Relaxed structures: amorphous Hf54Zr35Ba11 oxide

A learned potential made each cell by melting and quenching, and DFT then relaxed it at 0 K.

A cell of the glass, with its volume free (Ba4Hf19O66Zr12), relaxed in r2SCAN+rVV10:
101
Lattice="11.1546 0 0 0 11.1546 0 0 0 11.1546" pbc="T T T"
O 5.822 8.833 0.095
O 8.857 7.693 0.569
Zr 1.859 9.093 0.697
O 4.907 4.1 0.757
O 10.848 1.255 1.014
Hf 6.989 3.978 1.003
O 8.815 3.157 1.107
O 10.681 9.821 1.241
O 0.756 7.522 1.404
O 2.188 10.93 1.353
O 3.75 1.87 1.738
Hf 0.932 5.444 1.651
Zr 1.579 1.983 1.833
O 11.12 3.614 1.955
O 2.332 3.993 2.086
Hf 10.08 8.167 2.148
O 3.326 8.599 2.216
Ba 8.693 0.437 2.417
O 6.118 2.923 2.631
O 7.711 5.081 2.618
Hf 4.189 3.989 2.659
O 5.458 11.039 2.824
O 10.296 6.129 2.852
O 4.402 5.96 3.044
Zr 3.468 10.66 2.953
Zr 9.393 4.113 3.053
O 8.497 8.959 3.274
O 1.592 6.086 3.537
O 1.964 0.904 3.576
Hf 5.504 1.53 3.911
Zr 3.1 7.37 3.942
O 8.7 2.443 3.953
Ba 6.648 6.954 4.12
O 10.999 8.622 4.133
O 4.063 2.932 4.437
O 2.794 9.429 4.469
O 1.108 3.186 4.843
Zr 11.147 6.523 4.891
O 4.083 0.42 4.957
O 9.977 4.656 5.056
Zr 8.954 9.236 5.24
O 9.31 0.048 5.331
Hf 2.452 1.797 5.442
O 9.24 7.143 5.519
Hf 1.125 9.667 5.5
O 6.501 1.123 5.568
O 4.344 7.38 5.561
O 1.693 7.464 5.692
Zr 8.347 1.993 5.897
O 0.895 0.421 6.035
O 7.136 9.112 6.086
O 7.64 3.818 6.333
Hf 0.343 3.722 6.578
Hf 8.771 5.445 6.705
O 10.58 9.332 6.711
O 10.176 2.301 6.823
O 7.027 6.428 6.803
Hf 5.04 0.24 6.864
O 11.085 5.684 6.961
O 2.172 3.126 7.117
O 3.321 1.038 7.282
Zr 3.289 7.859 7.273
Hf 10.35 0.302 7.433
O 1.918 9.398 7.382
O 8.363 0.805 7.684
Hf 6.47 8.139 7.736
O 4.652 9.557 7.731
O 5.839 1.328 8.287
Ba 5.848 4.259 8.273
O 4.846 7.054 8.391
O 1.88 7.044 8.517
Hf 0.312 8.669 8.517
O 8.789 4.971 8.63
O 0.524 0.752 8.916
Zr 2.228 2.054 8.947
O 0.486 3.685 8.944
O 9.854 10.019 8.95
O 6.734 9.973 9.037
O 7.819 7.632 9.17
O 10.538 7.102 9.338
Hf 0.779 5.608 9.431
O 3.812 3.199 9.538
Zr 7.463 0.963 9.563
O 9.443 1.699 9.944
O 3.466 0.63 10.018
Hf 4.729 10.16 9.95
Hf 8.847 6.161 10.215
O 0.837 9.577 10.169
O 6.651 2.705 10.488
O 3.316 8.866 10.49
Hf 10.559 11.013 10.638
Zr 7.64 9.043 10.682
O 7.084 5.537 10.917
O 5.828 0.391 10.956
Hf 4.636 2.08 11.003
O 1.473 2.479 10.974
Hf 10.554 2.978 10.98
O 10.507 5.119 11.032
O 1.93 5.679 11.04
Ba 4.459 6.585 11.09
O 8.483 10.827 11.083

A cell of the glass, with its volume free (Ba4Hf19O66Zr12), relaxed in r2SCAN+rVV10:
101
Lattice="11.1698 0 0 0 11.1698 0 0 0 11.1698" pbc="T T T"
O 6.729 3.905 0.201
O 4.255 9.903 0.332
Hf 6.407 10.023 0.256
O 5.076 1.915 0.363
Hf 8.84 7.719 0.71
O 9.834 2.881 0.966
O 9.688 9.865 0.955
O 7.313 0.479 1.091
Zr 0.942 2.697 1.124
O 0.201 0.671 1.2
Zr 9.421 0.885 1.323
O 6.898 8.11 1.272
O 0.658 4.665 1.367
O 4.71 5.308 1.503
O 9.098 5.793 1.594
O 2.219 8.48 1.557
Hf 0.549 9.775 1.56
Hf 5.085 3.245 1.791
O 2.958 3.001 1.91
O 10.59 7.898 2.102
Hf 3.761 9.715 2.344
O 2.173 10.939 2.32
O 5.762 10.174 2.458
Zr 0.118 6.024 2.688
O 4.594 7.929 2.719
O 6.808 3.939 2.841
O 8.725 1.357 3.178
Hf 7.055 0.371 3.329
O 0.886 2.121 3.308
Hf 8.183 5.317 3.432
Hf 3.994 6.185 3.404
Hf 6.59 8.349 3.364
O 5.48 1.841 3.493
O 8.112 9.759 3.484
O 2.029 5.475 3.574
O 0.01 10.17 3.554
O 10.114 4.876 3.78
O 8.37 7.291 3.785
Hf 2.337 3.365 3.889
O 4.263 4.179 3.95
O 6.076 6.212 4.051
Zr 9.909 8.699 4.217
Hf 1.614 0.123 4.264
O 3.623 10.423 4.338
O 0.219 7.211 4.594
Hf 6.028 3.66 4.803
Ba 9.914 2.611 4.908
O 2.805 1.71 5.119
O 7.921 4.245 5.166
O 3.475 7.1 5.167
O 5.85 8.725 5.196
O 6.678 0.321 5.288
Hf 4.713 0.685 5.425
O 1.33 3.934 5.601
O 0.359 0.872 5.727
Zr 1.476 6.092 5.906
O 9.693 9.598 5.925
O 1.67 9.856 5.883
Hf 5.97 6.903 6.108
O 5.202 2.478 6.195
O 5.696 4.903 6.454
Zr 3.393 8.97 6.552
Hf 1.377 2.269 6.897
O 7.629 7.191 6.958
O 4.398 10.723 6.991
Zr 0.013 10.359 7.067
O 11.075 5.968 7.181
O 2.03 7.479 7.323
O 3.037 5.152 7.4
Ba 7.264 9.874 7.401
O 10.721 2.919 7.542
O 4.821 7.694 7.541
Ba 8.666 4.947 7.61
Hf 4.57 3.751 7.754
O 3.028 2.506 7.916
O 0.956 0.722 8.242
O 9.665 11.134 8.26
O 10.899 8.83 8.375
Hf 3.523 6.65 8.66
O 5.74 2.55 8.844
O 3.087 9.16 8.788
Zr 0.142 6.875 8.972
Zr 10.467 1.82 9.212
O 4.907 5.151 9.289
Ba 3.495 0.651 9.551
O 8.584 3.004 9.596
O 10.226 5.267 9.789
O 6.225 11.161 9.814
O 1.907 6.866 9.971
Hf 9.927 9.843 9.978
Zr 6.781 1.944 10.335
O 0.873 2.405 10.341
O 7.998 9.189 10.328
O 9.272 0.665 10.476
O 4.443 7.368 10.496
O 10.186 7.78 10.464
O 7.737 6.256 10.646
Hf 2.741 8.65 10.67
O 0.931 9.752 10.707
Zr 5.767 5.89 10.989
Zr 8.939 4.458 11.062

A cell of the glass, with its volume free (Ba4Hf18O64Zr12), relaxed in r2SCAN+rVV10:
98
Lattice="10.8972 0 0 0 10.8972 0 0 0 10.8972" pbc="T T T"
Hf 9.017 4.059 0.062
Zr 5.167 0.206 0.279
O 7.228 4.999 0.371
Hf 1.766 0.103 0.468
O 7.931 7.589 0.536
O 10.507 5.406 0.641
O 6.828 1.448 0.655
O 2.54 4.201 0.689
Hf 9.354 8.931 0.91
Zr 3.373 6.05 1.077
O 0.397 9.766 1.172
O 5.76 9.475 1.251
O 5.411 6.698 1.373
O 5.515 3.659 1.566
O 4.475 0.863 2.025
O 2 1.513 2.029
Zr 3.659 2.923 2.037
O 8.871 3.999 2.079
O 2.67 9.936 2.06
O 8.837 10.39 2.281
Zr 6.699 5.094 2.515
Ba 10.375 1.759 2.553
O 1.302 6.312 2.644
O 3.382 7.565 2.593
O 10.155 7.852 2.611
Hf 10.257 5.644 2.66
Hf 1.397 8.499 2.688
Hf 5.328 8.318 2.81
O 3.61 4.853 2.894
Ba 6.639 1.089 3.352
Hf 3.01 0.418 3.573
O 8.476 5.912 3.682
O 6.056 6.622 3.781
O 0.425 10.053 3.813
O 7.273 8.868 3.862
Hf 9.258 9.329 3.926
O 4.012 2.07 4.019
O 6.736 3.806 3.979
O 10.65 4.147 3.994
O 4.483 9.713 4.104
Hf 2.616 5.885 4.336
O 8.783 2.119 4.585
O 1.261 1.813 4.652
O 1.826 8.104 4.708
Zr 8.564 4.092 4.866
Hf 7.349 7.256 5.201
O 3.955 6.879 5.324
O 9.369 10.676 5.345
O 9.417 7.816 5.37
O 2.585 10.638 5.548
Hf 0.567 0.129 5.62
O 2.765 4.195 5.592
O 0.897 5.775 5.579
Zr 0.867 3.529 5.846
Hf 3.683 8.828 5.829
O 7.564 5.554 6.216
Zr 0.416 7.561 6.245
O 5.893 8.218 6.297
Hf 8.486 1.263 6.43
O 6.755 0.218 6.455
Ba 4.331 1.813 6.6
O 9.828 4.155 6.588
O 10.675 1.659 6.736
O 7.471 2.986 6.74
O 0.225 9.57 7.012
O 2.486 7.915 7.436
Ba 4.454 5.698 7.477
O 4.224 9.884 7.548
Hf 6.315 9.624 7.739
O 1.723 2.645 7.912
Hf 8.185 4.519 7.859
O 10.586 7.214 8.058
O 8.095 8.81 8.109
O 9.121 0.675 8.298
O 4.518 3.375 8.625
Hf 9.951 9.23 8.703
O 6.795 5.653 8.811
Zr 0.17 1.56 8.857
O 1.863 5.126 9.025
Zr 3.276 8.678 9.135
O 9.701 4.884 9.222
O 6.282 0.129 9.319
O 5.198 8.118 9.263
O 0.655 10.614 9.426
O 7.599 3.113 9.467
Hf 2.708 3.397 9.637
Zr 0.376 6.233 9.727
Hf 8.009 1.028 10.014
O 4.616 5.384 10.35
O 10.47 8.069 10.314
O 3.37 10.365 10.298
O 1.481 1.941 10.388
Zr 5.732 3.642 10.359
Zr 6.413 6.844 10.43
O 8.917 10.191 10.354
O 9.736 2.162 10.579
O 2.396 7.369 10.556
O 4.174 2.263 10.83

A cell of the glass, with its volume free (Ba3Hf19O65Zr12), relaxed in r2SCAN+rVV10:
99
Lattice="10.8885 0 0 0 10.8885 0 0 0 10.8885" pbc="T T T"
O 10.805 8.825 0.131
O 2.674 8.996 0.145
Hf 3.292 6.952 0.177
O 6.566 9.912 0.178
O 1.372 6.081 0.395
O 2.071 3.082 0.553
O 8.363 8.006 0.645
Hf 0.431 1.911 0.713
O 4.274 5.362 1.006
Zr 4.64 9.985 0.978
O 6.879 5.939 1.166
O 5.148 7.912 1.237
Hf 8.468 9.988 1.216
O 9.963 5.936 1.321
Hf 1.177 9.875 1.422
O 10.203 0.099 1.808
Zr 3.672 3.609 1.842
O 5.718 3.302 1.882
O 4.874 0.66 2.181
O 2.75 7.041 2.17
O 1.734 0.962 2.444
O 10.593 2.611 2.443
Hf 8.475 6.812 2.388
O 7.585 0.362 2.52
O 3.091 9.709 2.488
Hf 0.87 6.112 2.561
Hf 5.258 6.349 2.72
O 1.701 4.293 2.768
O 0.68 8.509 2.847
O 8.614 8.758 3.019
O 8.081 2.857 3.122
Zr 6.321 1.939 3.303
Zr 9.293 1.282 3.414
O 4.25 4.882 3.578
O 3.481 2.534 3.679
O 7.019 6.361 3.692
Hf 3.5 0.427 3.786
Zr 1.258 2.617 3.85
O 9.975 6.496 3.778
O 4.638 7.655 4.047
Zr 2.692 8.088 3.962
O 1.712 6.406 4.403
Zr 10.102 8.663 4.516
O 5.289 0.754 4.754
O 9.896 10.643 4.821
O 10.442 2.322 4.957
O 5.968 3.261 5.042
Ba 8.292 4.529 5.064
Ba 6.463 9.09 5.112
O 3.413 9.738 5.05
O 7.869 1.248 5.168
O 2.039 0.965 5.29
Hf 4.045 3.944 5.372
O 1.028 8.62 5.552
O 1.974 3.577 5.684
O 8.916 8.016 5.973
Hf 9.504 1.243 6.503
Hf 2.037 10.031 6.493
Zr 6.273 1.659 6.56
O 3.861 5.522 6.555
Ba 1.087 6.233 6.834
O 4.395 2.572 7.018
O 6.382 6.943 6.981
Hf 1.619 2.131 7.088
O 6.374 10.603 7.135
O 0.446 0.362 7.261
O 8.129 2.61 7.313
O 9.039 5.361 7.31
O 3.583 8.522 7.356
O 10.659 2.795 7.547
Hf 8.273 7.195 7.703
O 2.995 0.466 7.918
Zr 4.629 6.764 7.903
O 8.942 10.73 7.88
O 1.422 9.19 8.412
O 9.929 8.136 8.643
O 2.372 3.084 8.68
Hf 9.262 3.878 8.694
O 6.112 1.504 8.798
O 7.204 8.607 8.894
Hf 4.182 1.928 9.041
Hf 7.225 10.625 8.999
O 10.843 5.384 9.144
Hf 3.227 9.588 9.104
Zr 10.543 10.046 9.112
O 2.876 5.97 9.253
O 5.683 5.878 9.591
O 8.297 6.322 9.66
O 4.606 8.153 9.698
O 7.797 3.554 10.017
Hf 1.538 4.451 9.964
O 4.134 0.197 10.232
O 10.653 3.14 10.216
O 8.905 10.811 10.309
Zr 10.118 6.94 10.41
O 0.953 0.261 10.536
O 4.534 3.203 10.508
Hf 6.608 7.519 10.514
Zr 6.241 4.303 10.885

A cell of the glass, with its volume free (Ba4Hf18O64Zr12), relaxed in r2SCAN+rVV10:
98
Lattice="11.0068 0 0 0 11.0068 0 0 0 11.0068" pbc="T T T"
Hf 5.652 6.715 0.034
O 8.414 4.021 0.085
O 9.53 7.725 0.189
O 4.149 7.967 0.211
O 6.706 8.504 0.267
O 4.82 10.777 0.323
O 9.932 1.794 0.421
O 6.984 1.374 0.544
O 5.735 4.68 0.466
O 4.348 2.532 0.556
O 0.092 10.025 0.749
O 2.687 4.808 1.046
Hf 10.306 3.743 1.15
Zr 0.758 0.838 1.206
O 8.22 10.131 1.213
Hf 3.418 9.501 1.369
Zr 8.265 8.148 1.635
O 7.018 6.52 1.713
Hf 8.673 0.963 1.93
Zr 5.365 1.269 1.926
Zr 7.421 4.442 1.897
O 9.53 5.368 2.02
Hf 4.131 4.01 2.159
O 0.75 2.908 2.318
O 2.172 10.908 2.409
O 8.747 2.938 2.489
O 2.587 8.106 2.493
O 6.001 3.195 2.606
O 4.692 5.968 2.668
O 10.265 0.493 2.936
O 3.752 2.092 2.966
O 4.637 10.506 3.021
O 7.033 0.735 3.249
O 6.665 8.633 3.421
Ba 0.408 9.178 3.462
O 0.772 5.776 3.627
O 9.183 7.7 3.611
Hf 2.783 6.503 3.666
O 3.073 4.469 3.853
O 7.62 5.238 3.934
Hf 9.737 5.617 4.022
Zr 6.148 6.762 3.95
Zr 3.107 0.711 4.298
Hf 1.246 3.677 4.251
Hf 6.212 10.301 4.501
O 10.347 3.883 4.832
O 4.327 7.275 4.794
O 1.729 1.906 5.055
Ba 8.747 2.017 5.122
O 1.965 7.352 5.383
O 2.286 10.113 5.405
O 8.018 10.108 5.449
O 4.877 0.931 5.457
Hf 8.696 8.169 5.644
O 6.89 7.197 5.905
O 9.76 6.355 5.996
O 10.651 8.783 6.033
O 5.287 9.366 6.059
O 1.774 4.618 6.24
Hf 3.413 8.572 6.229
O 10.156 0.571 6.758
O 4.854 3.76 6.934
Zr 0.55 6.945 6.933
Zr 0.681 10.309 7.044
O 7.32 1.219 7.142
Hf 5.489 1.899 7.191
Hf 3.373 5.057 7.338
O 4.209 7.032 7.444
O 8.243 8.546 7.598
Hf 6.128 8.252 7.704
O 1.818 8.585 7.71
Zr 8.566 10.605 7.804
O 2.057 0.469 7.929
Ba 0.654 2.69 7.978
O 1.949 6.153 8.349
O 9.271 3.173 8.427
O 4.14 9.338 8.452
O 10.605 7.258 8.611
O 10.518 9.949 8.715
O 6.604 9.96 8.722
O 4.569 1.505 8.888
Ba 8.697 5.735 8.901
O 2.881 3.812 8.954
O 6.499 3.168 9.064
O 6.403 6.919 9.19
Hf 3.131 7.787 9.324
Hf 3.185 0.158 9.497
O 8.387 0.4 9.644
Hf 8.219 2.428 9.827
O 4.076 5.823 9.813
Zr 4.758 3.573 9.948
Zr 0.025 8.632 10.236
Zr 1.888 5.231 10.332
O 0.162 4.299 10.433
O 2.399 9.552 10.504
O 1.922 1.222 10.639
O 1.501 7.211 10.589
Hf 6.796 10.414 10.656

A cell of the glass, with its volume free (Ba4Hf19O66Zr12), relaxed in r2SCAN+rVV10:
101
Lattice="10.9815 0 0 0 10.9815 0 0 0 10.9815" pbc="T T T"
O 2.364 7.393 0.111
O 7.134 10.445 0.058
O 9.478 0.514 0.152
Hf 1.512 3.523 0.199
O 5.227 6.715 0.219
Hf 8.893 2.553 0.513
Hf 8.638 9.138 0.522
O 10.807 9.222 0.524
Zr 2.477 0.617 0.612
Zr 5.749 0.778 0.841
O 10.474 3.782 0.781
O 8.061 4.688 0.754
O 3.366 2.406 0.86
O 6.989 2.447 1.11
Hf 3.558 5.919 1.058
Hf 6.944 6.4 1.106
O 4.174 10.586 1.06
O 10.849 6.602 1.368
O 0.881 1.716 1.493
O 5.016 4.495 1.616
Hf 1.156 8 1.713
O 7.101 8.318 1.74
Zr 10.612 0.122 1.865
O 2.225 4.442 1.976
O 1.623 10.222 1.953
O 8.996 9.947 2.416
O 9.198 1.753 2.467
O 5.189 1.859 2.669
O 2.792 6.965 2.701
Hf 6.649 3.711 2.789
Zr 3.596 3.15 2.895
O 6.801 5.914 3.024
O 6.58 10.717 3.383
O 2.872 1.258 3.633
Ba 10.969 3.422 3.635
O 0.685 8.662 3.612
Hf 7.595 8.912 3.592
O 9.087 7.492 3.862
O 10.879 0.306 3.968
O 8.357 4.199 3.976
Hf 1.795 10.521 4.038
Hf 8.365 0.936 4.121
O 5.125 4.047 4.095
Zr 4.905 0.575 4.36
O 0.482 5.833 4.369
O 6.862 2.181 4.474
Zr 2.474 6.115 4.55
O 2.562 4.013 4.667
Hf 7.981 6 4.742
O 3.641 9.9 4.72
Hf 10.742 7.541 5.119
O 8.556 10.074 5.074
O 6.827 7.915 5.198
O 9.468 1.616 5.638
O 4.011 6.985 5.567
O 4.398 2.03 5.832
O 1.675 7.581 5.774
Hf 5.989 3.454 5.928
O 5.906 0 6.05
O 1.334 10.267 6.005
O 6.869 5.276 6.26
O 9.463 6.202 6.26
Hf 10.276 10.768 6.274
Hf 3.06 8.912 6.536
Hf 2.828 3.458 6.656
O 10.124 8.669 6.804
Zr 7.02 9.483 6.787
O 1.226 2.19 6.864
O 4.571 4.526 6.923
Zr 5.334 6.617 6.995
O 4.984 8.676 7.168
O 1.855 5.072 7.343
O 8.555 10.844 7.412
O 6.488 2.466 7.579
Ba 9.914 3.5 7.57
O 3.446 10.716 7.673
Hf 5.127 0.986 7.803
O 7.199 7.657 7.887
Zr 9.122 7.154 8.105
O 3.532 2.311 8.249
O 0.053 10.959 8.227
Hf 1.912 0.934 8.294
O 2.04 8.323 8.323
O 6.407 10.479 8.537
O 4.099 6.506 8.584
O 8.94 5.391 8.978
Zr 2.048 6.231 8.987
Hf 8.196 0.246 9.313
O 10.888 7.214 9.336
Zr 0.395 9.242 9.382
O 8.553 2.252 9.543
O 9.16 9.341 9.475
Ba 5.398 3.882 9.727
O 0.614 4.818 9.821
Ba 4.503 8.902 9.851
O 5.322 1.281 9.962
O 1.52 1.95 9.968
O 1.994 10.418 9.992
O 3.005 4.846 10.42
Zr 9.945 5.637 10.828
O 8.455 7.2 10.921
